Relaxed structures: I4/mcm Hf2Si(101) on F-43m AlAs(110)

5 cells of Hf2Si(101) on 6 of AlAs(110), with [10-1] along [1-10]; the film is strained by +4.0% and −3.8% in the plane and −0.1% along its normal. The learned potential PET-MAD placed the film on the substrate, for up to three pairs of terminations. DFT then relaxed up to 6 Å on each side of the interface, with the rest of the substrate held and the rest of the film rigid, and the same atoms of each slab alone.

The interface (54 Al, 54 As, 60 Hf and 30 Si atoms), relaxed in r2SCAN+rVV10:
198
Lattice="-8.0146 0 0 -4.0073 -17.0016 0 0 0 43.2" pbc="T T F"
As -10.022 -12.921 7.171
As -6.015 -12.921 7.171
As -6.015 -7.254 7.171
As -2.008 -7.254 7.171
As -6.015 -1.587 7.171
As -2.008 -1.587 7.171
Al -8.018 -11.763 7.851
Al -4.011 -11.763 7.851
Al -8.018 -6.096 7.851
Al -4.011 -6.096 7.851
Al -8.018 -0.429 7.851
Al -4.011 -0.429 7.851
Al -10.018 -14.153 9.293
Al -6.01 -14.153 9.293
Al -6.01 -8.486 9.293
Al -2.003 -8.486 9.293
Al -6.01 -2.819 9.293
Al -2.003 -2.819 9.293
As -8.015 -15.576 9.406
As -4.008 -15.576 9.406
As -8.015 -9.909 9.406
As -4.008 -9.909 9.406
As -8.015 -4.242 9.406
As -4.008 -4.242 9.406
As -10.017 -12.779 11.37
As -6.01 -12.779 11.37
Al -8.013 -11.349 11.409
Al -4.006 -11.349 11.409
As -6.01 -7.112 11.37
As -2.003 -7.112 11.37
Al -8.013 -5.682 11.409
Al -4.006 -5.682 11.409
As -6.01 -1.445 11.37
As -2.003 -1.445 11.37
Al -8.013 -0.015 11.409
Al -4.006 -0.015 11.409
As -8.015 -15.585 13.392
As -4.007 -15.585 13.392
Al -10.018 -14.168 13.392
Al -6.011 -14.168 13.392
As -8.015 -9.918 13.392
As -4.007 -9.918 13.392
Al -6.011 -8.501 13.392
Al -2.004 -8.501 13.392
As -8.015 -4.25 13.392
As -4.007 -4.25 13.392
Al -6.011 -2.834 13.392
Al -2.004 -2.834 13.392
As -10.018 -12.751 15.396
As -6.011 -12.751 15.396
Al -8.015 -11.334 15.396
Al -4.007 -11.334 15.396
As -6.011 -7.084 15.396
As -2.004 -7.084 15.396
Al -8.015 -5.667 15.396
Al -4.007 -5.667 15.396
As -6.011 -1.417 15.396
As -2.004 -1.417 15.396
Al -4.007 0 15.396
Al 0 0 15.396
As -8.015 -15.585 17.4
As -4.007 -15.585 17.4
Al -10.018 -14.168 17.4
Al -6.011 -14.168 17.4
As -8.015 -9.918 17.4
As -4.007 -9.918 17.4
Al -6.011 -8.501 17.4
Al -2.004 -8.501 17.4
As -8.015 -4.25 17.4
As -4.007 -4.25 17.4
Al -6.011 -2.834 17.4
Al -2.004 -2.834 17.4
Al -8.003 -5.713 19.35
As -2.018 -1.36 19.305
Al -8.023 -16.97 19.423
As -10.024 -12.705 19.403
Al -7.993 -11.299 19.432
Al -4.042 -11.299 19.448
As -5.99 -7.092 19.415
As -2.013 -7.084 19.353
As -5.981 -1.397 19.385
Al -7.996 -0.01 19.406
As -6.02 -12.782 19.466
Al -4.005 -5.641 19.451
Al -2.075 -2.979 21.099
As -7.966 -4.165 21.192
Al -2.028 -8.481 21.345
Al -5.862 -2.923 21.292
Al -10.027 -14.176 21.35
As -8.071 -15.639 21.529
As -3.981 -15.635 21.459
Al -6.022 -14.257 21.457
As -7.987 -9.848 21.451
As -4.055 -9.847 21.482
Al -6.019 -8.341 21.526
As -3.973 -4.418 21.56
As -2.068 -1.522 23.008
As -1.952 -6.82 23.144
Al -8.13 -5.255 23.346
Al -7.981 -0.279 23.318
As -10.046 -12.802 23.382
Al -8.056 -11.391 23.359
As -5.837 -12.958 23.543
Al -3.918 -11.305 23.458
As -6.099 -1.852 23.467
Al -4.163 -0.16 23.525
As -6.063 -6.801 23.608
Al -3.88 -5.689 24.339
Hf -6.344 -4.148 25.294
Hf -10.269 -14.539 25.413
Hf -6.271 -11.197 25.477
Hf -2.179 -7.917 25.461
Hf -2.15 -1.075 25.466
Si -3.755 -10.157 25.697
Si -3.711 -3.395 25.689
Si -11.731 -16.894 25.785
Si -7.777 -13.545 25.829
Si -7.751 -6.779 25.78
Hf -9.323 -11.363 26.011
Hf -5.308 -14.605 26.097
Hf -5.317 -7.878 26.054
Hf -1.255 -4.518 26.088
Hf -5.291 -1.138 26.079
Hf -7.767 -15.871 27.296
Hf -3.764 -5.712 27.343
Hf -3.789 -12.49 27.398
Hf -7.793 -9.085 27.384
Hf -7.778 -2.27 27.382
Si -5.269 -3.381 27.702
Si -5.281 -16.917 27.76
Si -9.284 -13.546 27.758
Si -5.294 -10.145 27.766
Si -9.29 -6.75 27.768
Hf -10.798 -15.852 28.114
Hf -6.805 -12.482 28.14
Hf -2.795 -9.085 28.111
Hf -6.8 -5.649 28.075
Hf -2.79 -2.307 28.101
Hf -5.32 -14.655 29.389
Hf -9.338 -11.246 29.39
Hf -5.319 -7.841 29.368
Hf -1.316 -4.457 29.396
Hf -5.32 -1.056 29.367
Si -6.851 -16.956 29.744
Si -10.852 -13.566 29.777
Si -6.84 -10.15 29.766
Si -2.832 -6.759 29.76
Si -6.837 -3.364 29.759
Hf -4.366 -11.261 30.14
Hf -8.367 -7.857 30.149
Hf -4.37 -4.466 30.132
Hf -0.357 -1.05 30.14
Hf -8.375 -14.658 30.155
Hf -10.885 -15.882 31.382
Hf -6.878 -12.482 31.382
Hf -2.871 -9.082 31.382
Hf -6.878 -5.681 31.382
Hf -2.871 -2.281 31.382
Si -8.403 -16.974 31.789
Si -4.395 -13.573 31.789
Si -8.403 -10.173 31.789
Si -4.395 -6.773 31.789
Si -8.403 -3.373 31.789
Hf -5.917 -15.88 32.166
Hf -9.924 -12.48 32.166
Hf -5.917 -9.079 32.166
Hf -1.909 -5.679 32.166
Hf -5.917 -2.279 32.166
Hf -8.452 -14.677 33.431
Hf -4.445 -11.277 33.431
Hf -8.452 -7.876 33.431
Hf -4.445 -4.476 33.431
Hf -0.438 -1.076 33.431
Si -9.977 -16.98 33.795
Si -5.97 -13.58 33.795
Si -9.977 -10.179 33.795
Si -5.97 -6.779 33.795
Si -1.963 -3.379 33.795
Hf -3.47 -14.65 34.226
Hf -7.477 -11.249 34.226
Hf -3.47 -7.849 34.226
Hf -7.477 -4.449 34.226
Hf -3.47 -1.048 34.226
Hf -5.92 -15.867 35.363
Hf -9.928 -12.466 35.363
Hf -5.92 -9.066 35.363
Hf -1.913 -5.666 35.363
Hf -5.92 -2.265 35.363
Si -7.503 -13.648 35.926
Si -3.496 -10.248 35.926
Si -7.503 -6.848 35.926
Si -3.496 -3.447 35.926
Si -7.503 -0.047 35.926
Hf -9.062 -15.857 36.07
Hf -5.055 -12.457 36.07
Hf -9.062 -9.057 36.07
Hf -5.055 -5.656 36.07
Hf -1.047 -2.256 36.07

The strained slab of I4/mcm Hf2Si(101) alone (60 Hf and 30 Si atoms), relaxed in r2SCAN+rVV10:
90
Lattice="-8.0146 0 0 -4.0073 -17.0016 0 0 0 24" pbc="T T F"
Hf -10.251 -14.569 6.707
Hf -6.244 -11.168 6.707
Hf -2.236 -7.768 6.707
Hf -6.244 -4.368 6.707
Hf -2.237 -0.967 6.707
Si -11.743 -16.897 6.873
Si -7.736 -13.496 6.873
Si -3.728 -10.096 6.873
Si -7.736 -6.696 6.873
Si -3.728 -3.295 6.873
Hf -5.306 -14.663 7.41
Hf -9.313 -11.263 7.41
Hf -5.306 -7.862 7.41
Hf -1.298 -4.462 7.41
Hf -5.306 -1.062 7.41
Hf -7.761 -15.867 8.545
Hf -3.754 -12.467 8.545
Hf -7.761 -9.067 8.545
Hf -3.754 -5.667 8.545
Hf -7.761 -2.266 8.545
Si -5.253 -16.927 8.981
Si -9.261 -13.527 8.981
Si -5.253 -10.126 8.981
Si -9.261 -6.726 8.981
Si -5.253 -3.326 8.981
Hf -10.786 -15.835 9.331
Hf -6.779 -12.435 9.331
Hf -2.772 -9.034 9.331
Hf -6.779 -5.634 9.331
Hf -2.772 -2.234 9.331
Hf -5.316 -14.628 10.618
Hf -9.323 -11.228 10.618
Hf -5.316 -7.828 10.618
Hf -1.309 -4.428 10.618
Hf -5.316 -1.027 10.618
Si -6.833 -16.935 10.982
Si -10.84 -13.535 10.982
Si -6.833 -10.135 10.982
Si -2.825 -6.734 10.982
Si -6.833 -3.334 10.982
Hf -8.369 -14.632 11.372
Hf -4.362 -11.231 11.372
Hf -8.369 -7.831 11.372
Hf -4.362 -4.431 11.372
Hf -0.355 -1.03 11.372
Hf -10.876 -15.861 12.609
Hf -6.869 -12.461 12.609
Hf -2.862 -9.06 12.609
Hf -6.869 -5.66 12.609
Hf -2.862 -2.26 12.609
Si -8.394 -16.953 13.017
Si -4.386 -13.552 13.017
Si -8.394 -10.152 13.017
Si -4.386 -6.752 13.017
Si -8.394 -3.351 13.017
Hf -5.908 -15.859 13.394
Hf -9.915 -12.458 13.394
Hf -5.908 -9.058 13.394
Hf -1.901 -5.658 13.394
Hf -5.908 -2.257 13.394
Hf -8.443 -14.656 14.658
Hf -4.436 -11.255 14.658
Hf -8.443 -7.855 14.658
Hf -4.436 -4.455 14.658
Hf -0.429 -1.054 14.658
Si -9.969 -16.959 15.023
Si -5.961 -13.558 15.023
Si -9.969 -10.158 15.023
Si -5.961 -6.758 15.023
Si -1.954 -3.357 15.023
Hf -3.461 -14.628 15.454
Hf -7.468 -11.228 15.454
Hf -3.461 -7.828 15.454
Hf -7.468 -4.428 15.454
Hf -3.461 -1.027 15.454
Hf -5.912 -15.845 16.59
Hf -9.919 -12.445 16.59
Hf -5.912 -9.045 16.59
Hf -1.904 -5.644 16.59
Hf -5.912 -2.244 16.59
Si -7.494 -13.627 17.154
Si -3.487 -10.227 17.154
Si -7.494 -6.826 17.154
Si -3.487 -3.426 17.154
Si -7.494 -0.026 17.154
Hf -9.053 -15.836 17.297
Hf -5.046 -12.436 17.297
Hf -9.053 -9.035 17.297
Hf -5.046 -5.635 17.297
Hf -1.039 -2.235 17.297
